Relaxed structures from a DFT study of a C vacancy near the interface of SiO2 on the polar faces of 4H-SiC

They can include metastable forms and reference structures, such as a clean host or a free molecule. Learned potentials proposed many of the starting structures, and made any amorphous part.

A periodic cell (C90H8O63Si120, charge +2), relaxed in r2SCAN:
281
Lattice="11.0972 0 0 -0.4268 11.089 0 -0.8096 0.6209 25.9901" pbc="T T T"
C 4.06 4.636 0.501
C 4.929 1.636 0.64
C 3.17 7.625 0.616
C 7.96 1.043 0.723
C 0.971 5.304 0.715
C 6.157 6.864 0.693
C 8.275 9.027 0.694
C 2.315 10.56 0.748
C 10.849 0.112 0.753
C 1.884 2.382 0.751
C 10.012 3.053 0.775
C 7.03 3.89 0.769
C 9.182 6.068 0.803
C 0.181 8.289 0.795
C 5.301 9.816 0.775
Si 3.623 2.899 1.22
Si 2.752 5.854 1.154
Si 6.593 2.175 1.332
Si 5.736 5.131 1.281
Si 7.852 7.321 1.338
Si 4.875 8.084 1.318
Si 1.894 8.818 1.326
Si 7.032 10.322 1.251
Si 4.03 11.043 1.346
Si 1.456 0.661 1.363
Si 0.603 3.581 1.366
Si 8.736 4.318 1.374
Si -0.227 6.585 1.422
Si 9.981 9.499 1.362
Si 9.632 1.365 1.477
C 2.746 5.841 3.119
C 6.59 2.149 3.228
C 3.615 2.896 3.158
C 5.725 5.109 3.19
C 7.872 7.316 3.229
C 4.874 8.068 3.211
C 1.901 8.802 3.225
C 7.03 10.309 3.184
C 4.03 11.033 3.235
C 1.464 0.666 3.253
C 9.597 1.386 3.32
C 0.614 3.608 3.254
C 8.731 4.355 3.255
C -0.226 6.569 3.283
C 9.996 9.518 3.252
Si 6.167 0.426 3.842
Si 3.179 1.176 3.838
Si 5.305 3.385 3.826
Si 2.335 4.124 3.804
Si 7.433 5.591 3.842
Si 4.443 6.336 3.808
Si 1.492 7.067 3.836
Si 6.588 8.567 3.82
Si 3.602 9.303 3.846
Si 0.205 1.894 3.902
Si 8.295 2.631 3.873
Si 10.44 4.841 3.878
Si 9.577 7.801 3.875
Si 0.613 10.023 3.863
Si 8.723 10.748 3.881
C 6.164 0.413 5.75
C 5.306 3.376 5.74
C 2.334 4.121 5.73
C 7.434 5.59 5.746
C 4.446 6.335 5.725
C 1.486 7.065 5.744
C 6.584 8.559 5.732
C 3.176 1.168 5.756
C 0.192 1.894 5.788
C 8.292 2.628 5.765
C 10.435 4.845 5.768
C 9.577 7.802 5.769
C 3.6 9.297 5.756
C 0.614 10.024 5.77
C 8.72 10.751 5.774
Si 4.878 8.056 6.349
Si 1.47 0.665 6.381
Si 9.572 1.391 6.373
Si 6.582 2.136 6.356
Si 3.604 2.892 6.364
Si 0.631 3.624 6.369
Si 8.72 4.357 6.364
Si 5.722 5.106 6.352
Si 2.755 5.837 6.37
Si -0.225 6.572 6.362
Si 7.858 7.321 6.354
Si 1.897 8.788 6.367
Si 10.003 9.525 6.387
Si 7.013 10.272 6.373
Si 4.03 11.021 6.36
C 7.852 7.326 8.245
C 1.463 0.668 8.288
C 9.568 1.387 8.26
C 6.579 2.125 8.258
C 3.599 2.885 8.281
C 0.634 3.622 8.262
C 8.721 4.352 8.256
C 5.715 5.104 8.254
C 2.75 5.833 8.286
C -0.224 6.575 8.252
C 4.876 8.049 8.263
C 1.894 8.782 8.275
C 10.002 9.529 8.288
C 7.013 10.275 8.284
C 4.025 11.014 8.298
Si 10.029 3.103 8.85
Si 6.986 3.857 8.839
Si 9.152 6.107 8.83
Si 7.87 0.914 8.907
Si 4.88 1.674 8.882
Si 1.897 2.399 8.917
Si 4.022 4.602 8.922
Si 1.041 5.341 8.909
Si 6.156 6.82 8.889
Si 3.177 7.553 8.908
Si 0.183 8.291 8.899
Si 8.29 9.036 8.902
Si 5.319 9.757 8.866
Si 2.294 10.506 8.86
Si -0.679 11.26 8.904
C 10.038 3.09 10.721
C 6.969 3.839 10.703
C 9.146 6.114 10.69
C 7.869 0.917 10.836
C 1.895 2.401 10.839
C 1.038 5.337 10.829
C 6.146 6.823 10.803
C 3.18 7.553 10.831
C 0.185 8.291 10.806
C 8.277 9.041 10.812
C 5.309 9.764 10.821
C 2.298 10.507 10.791
C -0.675 11.267 10.809
C 4.873 1.661 10.871
C 4.021 4.585 10.853
Si 8.719 4.348 11.116
Si 4.012 11.003 11.051
Si 1.46 0.679 11.41
Si 5.753 5.08 11.406
Si -0.272 6.553 11.408
Si 7.865 7.29 11.402
Si 1.89 8.774 11.424
Si 10 9.536 11.403
Si 7.016 10.283 11.445
Si 9.584 1.423 11.458
Si 6.608 2.158 11.459
Si 3.568 2.88 11.534
Si 0.588 3.62 11.461
Si 2.747 5.825 11.468
Si 4.876 8.041 11.471
C 8.715 4.323 12.845
C 1.487 0.644 13.264
C 5.792 5.07 13.292
C -0.301 6.529 13.317
C 7.877 7.261 13.305
C 1.882 8.808 13.309
C 9.988 9.548 13.279
C 6.963 10.273 13.346
C 6.574 2.151 13.405
C 0.552 3.619 13.416
C 2.77 5.84 13.384
C 4.895 8.076 13.432
C 9.579 1.441 13.454
C 3.571 2.857 13.543
O 3.973 10.935 13.735
Si 7.618 5.425 13.827
Si 8.352 2.871 13.919
Si 10.178 4.782 13.874
Si 1.404 7.055 13.924
Si 9.573 7.803 13.873
Si 0.586 10.029 13.895
Si 6.209 0.434 14.049
Si 0.228 1.873 13.999
Si 5.33 3.411 14.016
Si 4.534 6.285 13.956
Si 6.649 8.508 14
Si 8.715 10.774 13.955
Si 2.217 4.185 14.089
Si 3.52 9.137 14.121
Si 3.052 1.13 14.19
C 8.704 4.397 15.177
H 1.258 7.161 15.37
O 9.521 7.947 15.499
O 0.698 10.21 15.534
O 6.009 0.424 15.628
O 0.545 1.695 15.643
O 5.521 3.63 15.634
O 4.785 6.166 15.578
O 6.969 8.566 15.622
O 8.707 10.517 15.577
O 1.96 4.475 15.694
O 3.317 8.946 15.716
Si 1.673 0.556 16.133
Si 8.472 9.006 16.164
H 8.687 4.436 16.263
Si 5.183 4.923 16.565
Si 2.381 5.114 17.143
O 2.433 6.733 17.116
Si 6.223 0.742 17.209
H 10.496 1.844 17.167
Si 3.077 8.217 17.194
O 7.466 1.757 17.317
O 3.867 4.551 17.419
O 1.852 0.438 17.731
O 4.866 1.468 17.733
O 6.269 5.309 17.681
O 8.746 8.97 17.72
O 4.553 8.153 17.821
O 6.061 10.389 17.894
O 10.038 1.52 17.951
O 2.082 9.088 18.108
Si 8.629 2.149 18.391
O 1.492 4.554 18.362
O 8.735 3.774 18.494
O 8.962 6.483 18.694
Si 5.586 9.044 18.687
Si 1.518 10.373 18.929
Si 8.415 7.987 18.963
O 6.801 8.062 19.084
Si 4.567 2.216 19.163
O 3.008 2.595 19.31
Si 5.905 5.04 19.289
O 5.511 3.48 19.398
Si 8.731 5.072 19.478
O 0.073 10.141 19.598
Si 1.888 3.687 19.699
O 8.17 1.446 19.771
H 4.85 5.923 19.774
O 4.844 9.526 20.017
O 7.262 5.219 20.146
O 0.542 2.964 20.232
O 2.531 10.706 20.16
O 5.028 1.143 20.265
O 9.113 8.609 20.258
O 9.842 4.864 20.619
Si 4.077 10.768 20.69
Si -0.962 9.741 20.793
O 2.442 4.65 20.901
Si 8.671 1.174 21.285
Si -0.508 3.6 21.313
O 9.269 11.005 21.309
O 9.504 2.495 21.731
O 1.055 6.705 21.743
O -0.162 9.058 22.023
O 7.351 0.931 22.208
Si 1.65 5.262 22.191
O 4.518 10.687 22.239
O 0.409 4.23 22.511
Si 0.207 7.663 22.737
Si 5.63 11.536 23.082
O 9.969 6.835 23.192
O 2.528 5.537 23.52
O 5.228 1.587 23.836
O 1.143 7.935 24.035
O 8.842 4.476 24.09
O 4.095 3.707 24.215
O 9.77 2.039 24.309
O 5.086 5.99 24.311
O 3.941 8.185 24.261
O 6.68 8.249 24.27
O 2.4 10.125 24.33
O 8.711 10.378 24.324
O 6.163 10.661 24.316
O 0 11.237 24.323
O 2.619 1.589 24.358
Si 9.596 5.9 24.455
Si 3.68 5.184 24.605
Si 4.07 2.212 24.742
Si 5.325 7.515 24.81
Si 2.446 8.567 24.753
Si 7.321 9.67 24.828
Si 1.5 11.322 24.891
Si 9.633 11.63 24.874
Si 8.802 3.134 25.031
O 7.45 2.147 25.317
O -0.091 5.677 25.275
O 8.553 6.779 25.347
H 0.993 3.014 25.645
H 6.251 4.499 25.664
H -0.648 8.861 25.689
H 4.457 10.446 25.672

A periodic cell (C90H8O63Si120, charge +2), relaxed in r2SCAN:
281
Lattice="11.0972 0 0 -0.4268 11.089 0 -0.8096 0.6209 25.9901" pbc="T T T"
C 4.056 4.642 0.501
C 3.166 7.637 0.623
C 7.956 1.052 0.741
C 4.932 1.641 0.65
C 0.968 5.312 0.729
C 6.153 6.873 0.701
C 8.271 9.041 0.698
C 10.847 0.127 0.76
C 1.883 2.393 0.764
C 10.008 3.061 0.785
C 7.029 3.902 0.781
C 9.182 6.08 0.814
C 0.181 8.302 0.805
C 5.302 9.827 0.784
C 2.314 10.573 0.758
Si 3.624 2.908 1.229
Si 2.751 5.864 1.163
Si 6.592 2.187 1.349
Si 5.733 5.141 1.289
Si 7.849 7.334 1.346
Si 4.874 8.096 1.328
Si 1.894 8.831 1.338
Si 7.031 10.333 1.269
Si 1.455 0.673 1.376
Si 0.601 3.59 1.381
Si 8.735 4.33 1.387
Si -0.228 6.598 1.433
Si 9.979 9.514 1.371
Si 4.03 11.053 1.36
Si 9.63 1.377 1.494
C 2.75 5.857 3.131
C 6.593 2.166 3.244
C 3.619 2.911 3.169
C 5.726 5.126 3.2
C 7.874 7.334 3.239
C 4.876 8.086 3.222
C 1.904 8.819 3.237
C 7.032 10.325 3.199
C 4.034 11.049 3.248
C 1.467 0.682 3.266
C 9.6 1.402 3.337
C 0.617 3.623 3.268
C 8.734 4.371 3.268
C -0.222 6.586 3.294
C 9.998 9.536 3.263
Si 5.309 3.402 3.841
Si 2.34 4.14 3.817
Si 4.448 6.356 3.822
Si 1.496 7.087 3.849
Si 6.59 8.586 3.835
Si 6.17 0.443 3.86
Si 3.183 1.192 3.854
Si 0.209 1.909 3.92
Si 8.298 2.648 3.889
Si 10.444 4.859 3.89
Si 7.437 5.609 3.853
Si 9.58 7.819 3.886
Si 3.605 9.321 3.863
Si 0.617 10.04 3.878
Si 8.724 10.765 3.898
C 2.344 4.143 5.743
C 4.456 6.362 5.742
C 6.59 8.583 5.75
C 6.171 0.435 5.767
C 3.185 1.189 5.771
C 0.202 1.912 5.807
C 8.299 2.649 5.781
C 5.315 3.399 5.756
C 10.443 4.867 5.78
C 7.443 5.614 5.758
C 1.494 7.091 5.759
C 9.584 7.824 5.781
C 3.608 9.322 5.773
C 0.621 10.045 5.787
C 8.723 10.772 5.793
Si 1.483 0.684 6.404
Si 9.579 1.412 6.39
Si 6.589 2.157 6.378
Si 3.615 2.912 6.383
Si 0.64 3.645 6.38
Si 8.729 4.379 6.376
Si 5.732 5.13 6.364
Si 2.764 5.862 6.381
Si -0.217 6.596 6.373
Si 7.865 7.346 6.367
Si 4.886 8.086 6.373
Si 1.908 8.816 6.39
Si 10.009 9.548 6.403
Si 7.015 10.296 6.4
Si 4.039 11.044 6.388
C 1.484 0.688 8.315
C 9.579 1.411 8.277
C 6.589 2.15 8.28
C 3.618 2.909 8.3
C 0.647 3.647 8.272
C 8.733 4.378 8.269
C 5.731 5.134 8.265
C 2.762 5.863 8.295
C -0.212 6.604 8.264
C 7.863 7.356 8.26
C 4.889 8.089 8.292
C 1.91 8.82 8.303
C 10.01 9.556 8.305
C 7.014 10.303 8.316
C 4.04 11.046 8.312
Si 9.162 6.135 8.837
Si 7.879 0.941 8.932
Si 4.893 1.684 8.931
Si 1.913 2.424 8.926
Si 10.041 3.128 8.86
Si 6.998 3.881 8.853
Si 4.038 4.632 8.921
Si 1.054 5.366 8.912
Si 6.167 6.854 8.9
Si 3.19 7.585 8.921
Si 0.198 8.322 8.909
Si 8.295 9.069 8.922
Si 5.313 9.808 8.93
Si 2.338 10.544 8.919
Si -0.663 11.287 8.916
C 10.054 3.116 10.733
C 6.988 3.869 10.72
C 9.159 6.143 10.697
C 1.916 2.43 10.847
C 4.043 4.633 10.845
C 1.053 5.362 10.833
C 6.163 6.859 10.817
C 3.195 7.585 10.848
C 0.199 8.321 10.816
C 8.287 9.076 10.839
C -0.661 11.295 10.821
C 7.886 0.946 10.87
C 4.896 1.69 10.897
C 5.308 9.818 10.894
C 2.348 10.548 10.855
Si 8.737 4.376 11.124
Si 1.472 0.701 11.411
Si 5.775 5.114 11.405
Si -0.258 6.579 11.398
Si 7.882 7.324 11.41
Si 1.905 8.808 11.425
Si 10.013 9.567 11.412
Si 4.043 11.062 11.407
Si 9.601 1.45 11.477
Si 6.627 2.188 11.491
Si 3.602 2.933 11.503
Si 0.606 3.642 11.463
Si 2.761 5.856 11.462
Si 4.893 8.078 11.477
Si 7.023 10.318 11.494
C 8.74 4.352 12.854
C 1.514 0.671 13.271
C 5.827 5.096 13.296
C -0.299 6.541 13.302
C 7.897 7.293 13.312
C 1.861 8.793 13.325
C 10.013 9.577 13.287
C 0.573 3.636 13.421
C 2.781 5.861 13.383
C 6.981 10.314 13.416
O 4.054 11.218 13.364
C 9.609 1.466 13.482
C 6.635 2.201 13.462
C 3.603 2.932 13.487
C 4.924 8.065 13.46
Si 7.651 5.458 13.836
Si 8.389 2.91 13.942
Si 10.201 4.803 13.876
Si 1.378 7.024 13.927
Si 9.596 7.829 13.867
Si 0.604 10.056 13.919
Si 3.154 1.196 13.953
Si 0.261 1.89 14.024
Si 5.362 3.446 14.014
Si 4.553 6.263 13.958
Si 6.683 8.535 14.034
Si 8.744 10.797 13.982
Si 2.243 4.194 14.067
Si 6.269 0.52 14.221
Si 3.446 8.84 14.183
C 8.743 4.441 15.187
H 1.245 7.12 15.374
O 3.059 0.866 15.545
O 9.576 7.951 15.495
O 5.51 3.657 15.638
O 4.75 6.173 15.583
O 7.028 8.543 15.65
O 0.667 10.2 15.557
O 8.748 10.52 15.604
O 0.563 1.682 15.669
O 1.986 4.44 15.677
O 3.266 8.811 15.762
Si 1.595 0.509 16.244
Si 8.535 9.002 16.177
H 8.731 4.487 16.271
Si 5.164 4.942 16.575
Si 6.162 0.676 16.867
O 7.464 1.611 17.125
H 10.464 1.833 17.127
Si 2.348 5.045 17.147
O 2.318 6.663 17.162
Si 2.999 8.118 17.262
O 3.857 4.562 17.438
O 4.884 1.43 17.548
O 5.895 10.277 17.525
O 6.253 5.354 17.675
O 8.836 8.951 17.729
O 1.304 11.475 17.831
O 9.998 1.481 17.894
O 4.478 8.019 17.861
O 2.026 9.04 18.133
Si 8.551 2.06 18.28
O 1.454 4.441 18.334
O 8.622 3.691 18.388
Si 5.565 9.013 18.53
O 8.934 6.412 18.618
Si 8.421 7.926 18.916
O 6.807 8.069 18.929
Si 4.607 2.157 19
Si 1.468 10.307 18.988
O 3.057 2.557 19.216
O 5.58 3.4 19.24
Si 5.917 4.978 19.267
Si 8.719 4.984 19.386
O 8.107 1.361 19.671
Si 1.909 3.592 19.666
O 0.036 10.046 19.657
H 4.848 5.797 19.828
O 4.926 9.575 19.88
O 5.036 1.099 20.121
O 7.28 5.151 20.118
O 0.596 2.823 20.217
O 2.533 10.631 20.171
O 9.082 8.48 20.264
O 9.886 4.74 20.46
Si 4.104 10.746 20.609
Si 10.066 9.644 20.815
O 2.428 4.585 20.862
Si 8.614 1.115 21.198
Si -0.496 3.5 21.231
O 9.162 10.907 21.259
O 9.491 2.413 21.631
O 1.052 6.657 21.739
O 7.308 0.939 22.149
O -0.221 9.003 22.058
Si 1.633 5.196 22.157
O 4.533 10.67 22.158
O 0.378 4.169 22.441
Si 0.21 7.613 22.747
Si 5.613 11.517 23.043
O 9.976 6.782 23.194
O 2.509 5.443 23.497
O 5.193 1.543 23.813
O 1.167 7.904 24.026
O 8.818 4.475 24.104
O 4.162 3.706 24.24
O 9.744 2.045 24.3
O 5.057 6.011 24.3
O 3.943 8.218 24.268
O 6.682 8.247 24.285
O 2.373 10.133 24.328
O 8.71 10.385 24.332
O 6.164 10.65 24.273
O -0.007 11.262 24.329
O 2.612 1.611 24.375
Si 9.588 5.884 24.474
Si 3.674 5.171 24.599
Si 4.079 2.207 24.751
Si 5.316 7.527 24.818
Si 2.442 8.578 24.758
Si 7.317 9.677 24.829
Si 1.492 11.34 24.901
Si 9.624 11.644 24.88
Si 8.785 3.133 25.043
O 7.432 2.151 25.331
O -0.095 5.669 25.29
O 8.56 6.786 25.358
H 0.991 3.026 25.658
H 6.249 4.508 25.676
H -0.649 8.875 25.699
H 4.461 10.461 25.681

A periodic cell (C90H8O63Si120, charge -1, net moment 1 μB), relaxed in r2SCAN:
281
Lattice="11.0972 0 0 -0.4268 11.089 0 -0.8096 0.6209 25.9901" pbc="T T T"
C 4.058 4.64 0.498
C 4.93 1.64 0.644
C 3.167 7.632 0.614
C 7.96 1.049 0.728
C 0.972 5.309 0.721
C 6.155 6.869 0.691
C 8.273 9.035 0.69
C 10.849 0.119 0.756
C 1.885 2.389 0.754
C 10.013 3.06 0.778
C 7.032 3.898 0.768
C 9.184 6.076 0.803
C 0.182 8.296 0.793
C 5.302 9.823 0.775
C 2.316 10.568 0.751
Si 3.624 2.904 1.235
Si 2.753 5.86 1.168
Si 6.596 2.183 1.344
Si 5.737 5.136 1.29
Si 7.853 7.328 1.345
Si 4.875 8.092 1.328
Si 1.894 8.825 1.338
Si 7.032 10.328 1.268
Si 1.458 0.668 1.377
Si 0.606 3.587 1.381
Si 8.737 4.327 1.384
Si -0.225 6.593 1.431
Si 9.982 9.506 1.372
Si 4.032 11.049 1.359
Si 9.632 1.373 1.489
C 2.753 5.852 3.119
C 6.596 2.16 3.228
C 3.621 2.907 3.159
C 5.729 5.12 3.188
C 7.877 7.327 3.226
C 4.879 8.08 3.209
C 1.907 8.813 3.225
C 7.036 10.32 3.184
C 4.036 11.044 3.234
C 1.47 0.676 3.254
C 9.605 1.396 3.321
C 0.621 3.618 3.256
C 8.737 4.366 3.254
C -0.219 6.58 3.282
C 10.002 9.528 3.251
Si 5.312 3.396 3.842
Si 2.342 4.135 3.822
Si 4.45 6.349 3.824
Si 6.593 8.579 3.835
Si 6.173 0.438 3.86
Si 3.188 1.186 3.858
Si 0.213 1.903 3.92
Si 8.302 2.641 3.887
Si 10.448 4.852 3.891
Si 7.439 5.602 3.853
Si 1.5 7.08 3.852
Si 9.584 7.812 3.887
Si 3.609 9.315 3.865
Si 0.623 10.034 3.881
Si 8.73 10.759 3.896
C 6.176 0.427 5.747
C 5.318 3.392 5.74
C 2.348 4.137 5.731
C 7.445 5.605 5.742
C 4.458 6.353 5.726
C 1.499 7.082 5.746
C 6.594 8.575 5.731
C 3.192 1.183 5.755
C 0.208 1.906 5.79
C 8.305 2.642 5.762
C 10.449 4.859 5.768
C 9.589 7.816 5.768
C 3.614 9.314 5.755
C 0.631 10.039 5.773
C 8.732 10.764 5.772
Si 1.492 0.68 6.413
Si 9.587 1.405 6.389
Si 6.594 2.148 6.378
Si 3.616 2.903 6.39
Si 0.647 3.637 6.388
Si 8.734 4.37 6.374
Si 5.731 5.122 6.368
Si 2.768 5.854 6.392
Si -0.21 6.589 6.377
Si 7.867 7.337 6.366
Si 4.887 8.077 6.378
Si 1.919 8.807 6.4
Si 10.019 9.542 6.402
Si 7.021 10.29 6.396
Si 4.043 11.036 6.398
C 8.737 4.371 8.246
C 7.862 7.343 8.239
C 1.492 0.683 8.296
C 9.587 1.402 8.257
C 6.59 2.143 8.253
C 3.616 2.899 8.281
C 0.651 3.639 8.265
C 5.726 5.126 8.252
C 2.766 5.851 8.293
C -0.205 6.596 8.251
C 4.889 8.076 8.269
C 1.921 8.807 8.285
C 10.022 9.547 8.281
C 7.022 10.292 8.279
C 4.04 11.033 8.288
Si 6.997 3.875 8.841
Si 9.167 6.129 8.831
Si 7.88 0.93 8.913
Si 4.886 1.667 8.941
Si 1.92 2.407 8.938
Si 10.044 3.117 8.856
Si 4.035 4.61 8.94
Si 1.057 5.357 8.921
Si 6.16 6.848 8.907
Si 3.194 7.579 8.935
Si 0.213 8.319 8.916
Si 8.305 9.058 8.902
Si 5.313 9.799 8.932
Si -0.648 11.277 8.92
Si 2.341 10.534 8.958
C 10.052 3.106 10.716
C 6.994 3.882 10.687
C 9.163 6.137 10.677
C 7.879 0.935 10.818
C 4.899 1.694 10.835
C 1.051 5.349 10.829
C 6.15 6.85 10.811
C 3.191 7.575 10.849
C 0.207 8.307 10.804
C 8.312 9.049 10.788
C 5.332 9.79 10.818
C 2.352 10.536 10.834
C -0.66 11.284 10.809
C 1.912 2.408 10.851
C 4.032 4.601 10.86
Si 8.737 4.374 11.11
Si 1.497 0.666 11.437
Si 6.61 2.197 11.436
Si 5.764 5.107 11.413
Si -0.256 6.576 11.402
Si 7.875 7.313 11.396
Si 10.022 9.551 11.402
Si 7.035 10.277 11.425
Si 9.585 1.432 11.452
Si 3.609 2.86 11.54
Si 0.607 3.624 11.466
Si 2.763 5.844 11.477
Si 4.883 8.106 11.5
Si 1.911 8.823 11.455
Si 4.148 11.071 11.604
C 8.745 4.365 12.833
C 1.432 0.66 13.294
C 5.793 5.099 13.302
C -0.304 6.535 13.301
C 7.876 7.281 13.295
C 1.831 8.76 13.338
C 10 9.556 13.272
C 7.062 10.263 13.304
C 9.56 1.463 13.426
C 6.66 2.248 13.357
C 0.559 3.623 13.417
C 2.771 5.831 13.389
C 4.867 8.126 13.476
C 3.59 2.817 13.564
Si 6.19 0.469 13.737
Si 7.63 5.449 13.811
Si 9.577 7.818 13.847
Si 8.36 2.909 13.885
Si 10.193 4.806 13.861
Si 1.385 7.034 13.925
Si 0.579 10.029 13.909
Si 8.724 10.783 13.931
Si 0.181 1.876 13.996
Si 5.357 3.403 13.991
Si 4.527 6.318 13.962
Si 6.645 8.554 13.978
Si 2.247 4.15 14.069
Si 3.402 9.134 14.235
Si 2.974 1.081 14.282
O 3.443 10.766 14.476
C 8.73 4.43 15.158
O 6.077 0.469 15.405
H 1.22 7.044 15.377
O 9.537 7.95 15.482
O 5.547 3.617 15.627
O 4.724 6.133 15.597
O 6.987 8.578 15.613
O 0.667 10.234 15.555
O 8.734 10.533 15.57
O 0.341 1.683 15.671
O 1.974 4.403 15.691
O 3.211 8.575 15.757
Si 1.57 0.627 16.138
Si 8.491 9.02 16.125
H 8.712 4.467 16.244
Si 5.16 4.889 16.545
Si 6.156 0.679 16.989
H 10.359 1.658 17.067
Si 2.353 4.985 17.155
O 7.406 1.661 17.297
O 2.301 6.588 17.297
Si 2.969 8.06 17.258
O 3.865 4.48 17.435
O 4.821 1.428 17.595
O 6.238 5.303 17.673
O 8.77 8.96 17.694
O 5.891 10.309 17.719
O 1.761 0.427 17.754
O 9.983 1.479 17.945
O 4.437 8.025 17.93
O 1.992 9.021 18.12
Si 8.559 2.085 18.345
O 1.462 4.349 18.346
O 8.66 3.717 18.451
Si 5.531 8.992 18.607
O 8.941 6.442 18.671
Si 8.399 7.96 18.902
Si 1.48 10.343 18.899
Si 4.597 2.141 19.047
O 6.786 8.043 18.984
O 3.05 2.506 19.346
O 5.547 3.398 19.322
Si 5.893 4.973 19.258
Si 8.705 5.015 19.425
O 0.055 10.123 19.632
Si 1.894 3.562 19.701
O 8.136 1.422 19.764
H 4.829 5.807 19.807
O 4.913 9.492 20.006
O 5.09 1.063 20.136
O 7.249 5.168 20.127
O 2.546 10.655 20.108
O 9.081 8.562 20.229
O 0.565 2.839 20.284
O 9.848 4.777 20.54
Si 4.096 10.729 20.617
Si 10.093 9.698 20.777
O 2.411 4.584 20.885
Si 8.638 1.141 21.264
Si -0.517 3.535 21.287
O 9.211 10.951 21.306
O 9.486 2.448 21.732
O 1.054 6.673 21.735
O -0.206 9.018 22.019
O 7.323 0.927 22.202
Si 1.631 5.215 22.168
O 4.484 10.706 22.191
O 0.372 4.207 22.49
Si 0.207 7.636 22.726
Si 5.598 11.521 23.056
O 9.974 6.805 23.188
O 2.513 5.483 23.502
O 5.209 1.564 23.839
O 1.157 7.926 24.012
O 8.835 4.474 24.095
O 4.122 3.705 24.223
O 9.775 2.049 24.317
O 5.063 6.002 24.297
O 3.939 8.202 24.259
O 6.681 8.243 24.275
O 2.383 10.13 24.327
O 8.695 10.397 24.324
O 6.139 10.634 24.281
O -0.006 11.241 24.326
O 2.612 1.598 24.364
Si 9.598 5.891 24.463
Si 3.669 5.177 24.604
Si 4.069 2.21 24.755
Si 5.317 7.52 24.816
Si 2.442 8.573 24.756
Si 7.309 9.677 24.828
Si 1.494 11.33 24.902
Si 9.629 11.638 24.885
Si 8.801 3.135 25.043
O 7.45 2.148 25.316
O -0.086 5.679 25.276
O 8.559 6.78 25.344
H 0.994 3.021 25.65
H 6.254 4.506 25.664
H -0.647 8.869 25.688
H 4.461 10.456 25.673
